Relaxed crystal structures

Ba2BiF (R-3m), relaxed in r2SCAN:
{"group": "R-3m", "cell": {"a": 4.902, "c": 19.615}, "sites": [["Ba", "6c", 0, 0, 0.2367], ["Bi", "3a", 0, 0, 0], ["F", "3b", 0, 0, 0.5]]}

Ba2BiF (P21/c), relaxed in r2SCAN:
{"group": "P2_1/c", "cell": {"a": 8.151, "b": 8.98, "c": 7.982, "beta": 100.9}, "sites": [["Bi", "4e", 0.3015, 0.0619, 0.1801], ["F", "4e", 0.1134, 0.6459, 0.0968], ["Ba", "4e", 0.0675, 0.3861, 0.2393], ["Ba", "4e", 0.5954, 0.2735, -0.0074]]}

Ba2BiF (Cmcm), relaxed in r2SCAN:
{"group": "Cmcm", "cell": {"a": 4.894, "b": 15.005, "c": 7.714}, "sites": [["Ba", "4a", 0, 0, 0], ["Ba", "4c", 0, 0.2993, 0.25], ["Bi", "4c", 0, 0.6222, 0.25], ["F", "4c", 0, 0.8825, 0.25]]}

Ba2BiF (I-42d), relaxed in r2SCAN:
{"group": "I-42d", "cell": {"a": 8.066, "c": 8.629}, "sites": [["F", "4a", 0, 0, 0], ["Bi", "4b", 0, 0, 0.5], ["Ba", "8d", 0.1717, 0.25, 0.125]]}

Ba2BiF (P4/nmm), relaxed in r2SCAN:
{"group": "P4/nmm", "origin": 2, "cell": {"a": 5.221, "c": 9.896}, "sites": [["Ba", "2a", 0.75, 0.25, 0], ["Ba", "2c", 0.25, 0.25, 0.6453], ["Bi", "2c", 0.25, 0.25, 0.2765], ["F", "2c", 0.25, 0.25, 0.9144]]}

Ba2BiF (Pnma), relaxed in r2SCAN:
{"group": "Pnma", "cell": {"a": 9.937, "b": 4.87, "c": 11.754}, "sites": [["Ba", "4c", 0.0017, 0.25, 0.6506], ["Ba", "4c", 0.6668, 0.25, 0.4387], ["Bi", "4c", 0.3076, 0.25, 0.3492], ["F", "4c", 0.9254, 0.25, 0.4443]]}

Ba2BiF (C2/c), relaxed in r2SCAN:
{"group": "C2/c", "cell": {"a": 8.031, "b": 12.844, "c": 5.823, "beta": 108.38}, "sites": [["Bi", "4e", 0, 0.3498, 0.25], ["F", "4e", 0, 0.9879, 0.25], ["Ba", "8f", 0.223, 0.109, 0.1387]]}

Ba2BiF (I4/mmm), relaxed in r2SCAN:
{"group": "I4/mmm", "cell": {"a": 5.238, "c": 19.901}, "sites": [["Ba", "4c", 0, 0.5, 0], ["Ba", "4e", 0, 0, 0.3176], ["Bi", "4e", 0, 0, 0.1332], ["F", "4e", 0, 0, 0.441]]}

Ba2BiF (Cmce), relaxed in r2SCAN:
{"group": "Cmce", "cell": {"a": 7.733, "b": 15.43, "c": 10.018}, "sites": [["Bi", "8f", 0, 0.3251, 0.0575], ["F", "8f", 0, 0.0578, 0.139], ["Ba", "8f", 0, 0.1145, 0.8862], ["Ba", "8e", 0.25, 0.1526, 0.25]]}

Ba2BiF (Cmcm), relaxed in r2SCAN+rVV10:
{"group": "Cmcm", "cell": {"a": 4.88, "b": 14.864, "c": 7.648}, "sites": [["Ba", "4a", 0, 0, 0], ["Ba", "4c", 0, 0.2999, 0.25], ["Bi", "4c", 0, 0.6219, 0.25], ["F", "4c", 0, 0.8813, 0.25]]}

Ba2BiF (P4/nmm), relaxed in r2SCAN+rVV10:
{"group": "P4/nmm", "origin": 2, "cell": {"a": 5.182, "c": 9.843}, "sites": [["Ba", "2a", 0.75, 0.25, 0], ["Ba", "2c", 0.25, 0.25, 0.6448], ["Bi", "2c", 0.25, 0.25, 0.2766], ["F", "2c", 0.25, 0.25, 0.9145]]}
